Relaxed surfaces of UBC (Cmcm)

Miller indices refer to the conventional cell with roughly a = 3.6 Å, b = 12.0 Å, c = 3.3 Å. A slab's termination, or an adsorbate's site, needn't be the most stable one. Unless it was free, the lattice is the bulk crystal's, which may come from another functional.

A (111) slab (16 B, 16 C and 16 U atoms), relaxed in r2SCAN:
48
Lattice="4.9441 0 0 2.2281 12.2399 0 0 0 23.6849" pbc="T T F"
U 2.212 1.002 7.997
C 4.647 1.288 7.959
B 3.239 5.918 8.03
U 5.798 7.121 7.997
C 3.289 7.408 7.959
B 6.825 12.038 8.03
C 2.164 3.247 8.459
U 4.677 3.589 8.465
C 5.75 9.367 8.459
U 3.319 9.709 8.465
B 2.172 4.801 8.76
B 5.759 10.921 8.76
B 1.055 5.408 10.125
B 4.641 11.528 10.125
U 4.891 0.512 10.437
C 2.427 0.836 10.397
U 3.533 6.632 10.437
C 6.013 6.956 10.397
C 4.867 2.836 10.776
C 3.509 8.956 10.776
U 2.403 3.129 10.896
U 5.989 9.249 10.896
B 4.885 4.36 11.148
B 3.527 10.48 11.148
B 3.751 4.914 12.537
B 2.393 11.033 12.537
U 2.647 0.025 12.789
U 1.289 6.145 12.789
C 0.183 0.317 12.909
C 3.769 6.437 12.909
U 5.103 2.641 13.248
U 3.745 8.761 13.248
C 2.623 2.317 13.288
C 6.209 8.437 13.288
B 2.637 3.865 13.56
B 6.223 9.985 13.56
B 1.519 4.472 14.925
B 5.106 10.592 14.925
U 3.959 5.684 15.22
C 1.528 6.026 15.226
U 2.601 11.804 15.22
C 5.114 12.146 15.226
C 0.403 1.865 15.726
U 2.838 2.152 15.688
B 5.397 3.355 15.655
C 3.989 7.985 15.726
U 6.424 8.272 15.688
B 4.039 9.475 15.655

A (111) slab with H added as an adsorbate (32 B, 32 C, 1 H and 32 U atoms, net moment 0.3 μB), relaxed in r2SCAN with the first 48 atoms held:
97
Lattice="9.8883 0 0 2.2281 12.2399 0 0 0 23.6849" pbc="T T F"
U 2.212 1.002 6.747
U 7.156 1.002 6.747
C 4.647 1.288 6.709
C 9.591 1.288 6.709
U 5.798 7.121 6.747
U 10.742 7.121 6.747
C 3.289 7.408 6.709
C 8.233 7.408 6.709
B 3.239 5.918 6.78
B 8.183 5.918 6.78
B 6.825 12.038 6.78
B 11.77 12.038 6.78
C 2.164 3.247 7.209
C 7.108 3.247 7.209
U 4.677 3.589 7.215
U 9.621 3.589 7.215
C 5.75 9.367 7.209
C 10.694 9.367 7.209
U 3.319 9.709 7.215
U 8.263 9.709 7.215
B 2.172 4.801 7.51
B 7.117 4.801 7.51
B 5.759 10.921 7.51
B 10.703 10.921 7.51
B 1.055 5.408 8.875
B 5.999 5.408 8.875
B 4.641 11.528 8.875
B 9.585 11.528 8.875
C 2.427 0.836 9.147
C 7.371 0.836 9.147
C 6.013 6.956 9.147
C 10.957 6.956 9.147
U 4.891 0.512 9.187
U 9.835 0.512 9.187
U 3.533 6.632 9.187
U 8.477 6.632 9.187
C 4.867 2.836 9.526
C 9.811 2.836 9.526
C 3.509 8.956 9.526
C 8.453 8.956 9.526
U 2.403 3.129 9.646
U 7.347 3.129 9.646
U 5.989 9.249 9.646
U 10.933 9.249 9.646
B 4.885 4.36 9.898
B 9.829 4.36 9.898
B 3.527 10.48 9.898
B 8.471 10.48 9.898
B 3.755 4.914 11.292
B 8.688 4.914 11.287
B 2.396 11.033 11.288
B 7.339 11.039 11.285
U 2.646 0.032 11.543
U 7.596 0.02 11.535
U 1.287 6.145 11.533
U 6.232 6.146 11.534
C 0.184 0.317 11.662
C 5.13 0.327 11.652
C 3.766 6.444 11.655
C 8.711 6.437 11.661
C 2.635 2.317 12.036
C 7.573 2.313 12.028
U 5.111 2.638 12.017
U 10.048 2.643 11.994
C 6.212 8.439 12.037
C 11.153 8.436 12.035
U 3.747 8.763 11.992
U 8.689 8.762 11.998
B 2.651 3.865 12.318
B 7.564 3.862 12.313
B 6.221 9.988 12.31
B 11.169 9.983 12.31
B 1.516 4.474 13.664
B 6.447 4.466 13.661
B 5.108 10.587 13.674
B 10.05 10.586 13.676
U 7.552 11.805 13.947
U 3.953 5.682 13.964
U 8.899 5.678 13.966
C 1.528 6.021 13.975
C 6.46 6.019 13.977
U 2.604 11.794 13.97
C 5.116 12.14 13.967
C 10.06 12.136 13.982
C 5.349 1.852 14.376
U 7.788 2.139 14.433
B 10.352 3.344 14.4
U 6.417 8.264 14.438
U 11.367 8.268 14.436
B 4.029 9.47 14.399
B 8.98 9.468 14.402
C 0.413 1.861 14.501
U 2.854 2.147 14.458
B 5.371 3.384 14.52
C 3.984 7.981 14.478
C 8.93 7.98 14.479
H 4.58 3.874 15.4

A (111) slab (32 B, 32 C and 32 U atoms, net moment 0.1 μB), relaxed in r2SCAN with the first 48 atoms held:
96
Lattice="9.8883 0 0 2.2281 12.2399 0 0 0 23.6849" pbc="T T F"
U 2.212 1.002 6.747
U 7.156 1.002 6.747
C 4.647 1.288 6.709
C 9.591 1.288 6.709
U 5.798 7.121 6.747
U 10.742 7.121 6.747
C 3.289 7.408 6.709
C 8.233 7.408 6.709
B 3.239 5.918 6.78
B 8.183 5.918 6.78
B 6.825 12.038 6.78
B 11.77 12.038 6.78
C 2.164 3.247 7.209
C 7.108 3.247 7.209
U 4.677 3.589 7.215
U 9.621 3.589 7.215
C 5.75 9.367 7.209
C 10.694 9.367 7.209
U 3.319 9.709 7.215
U 8.263 9.709 7.215
B 2.172 4.801 7.51
B 7.117 4.801 7.51
B 5.759 10.921 7.51
B 10.703 10.921 7.51
B 1.055 5.408 8.875
B 5.999 5.408 8.875
B 4.641 11.528 8.875
B 9.585 11.528 8.875
C 2.427 0.836 9.147
C 7.371 0.836 9.147
C 6.013 6.956 9.147
C 10.957 6.956 9.147
U 4.891 0.512 9.187
U 9.835 0.512 9.187
U 3.533 6.632 9.187
U 8.477 6.632 9.187
C 4.867 2.836 9.526
C 9.811 2.836 9.526
C 3.509 8.956 9.526
C 8.453 8.956 9.526
U 2.403 3.129 9.646
U 7.347 3.129 9.646
U 5.989 9.249 9.646
U 10.933 9.249 9.646
B 4.885 4.36 9.898
B 9.829 4.36 9.898
B 3.527 10.48 9.898
B 8.471 10.48 9.898
B 3.753 4.912 11.291
B 8.694 4.914 11.287
B 2.394 11.034 11.289
B 7.338 11.035 11.288
U 2.648 0.028 11.542
U 7.593 0.025 11.538
U 1.289 6.144 11.537
U 6.234 6.145 11.538
C 0.182 0.317 11.662
C 5.131 0.32 11.661
C 3.77 6.437 11.66
C 8.714 6.437 11.659
C 2.629 2.317 12.039
C 7.57 2.318 12.034
U 5.104 2.643 11.999
U 10.051 2.643 11.992
C 6.209 8.437 12.039
C 11.154 8.436 12.038
U 3.747 8.761 11.998
U 8.69 8.761 11.997
B 2.64 3.864 12.313
B 7.582 3.865 12.309
B 6.223 9.986 12.311
B 11.168 9.984 12.31
B 1.524 4.471 13.667
B 6.459 4.472 13.676
B 5.106 10.591 13.677
B 10.049 10.59 13.674
U 3.961 5.686 13.969
U 8.904 5.678 13.968
C 1.53 6.02 13.978
C 6.473 6.026 13.976
U 2.599 11.8 13.973
U 7.547 11.8 13.97
C 5.105 12.144 13.971
C 10.056 12.145 13.974
U 7.782 2.156 14.437
B 10.342 3.348 14.398
B 5.387 3.357 14.403
U 6.426 8.269 14.439
U 11.367 8.269 14.437
B 4.037 9.472 14.406
B 8.981 9.471 14.403
C 0.419 1.862 14.495
C 5.318 1.866 14.458
U 2.84 2.14 14.464
C 3.989 7.984 14.477
C 8.933 7.981 14.472
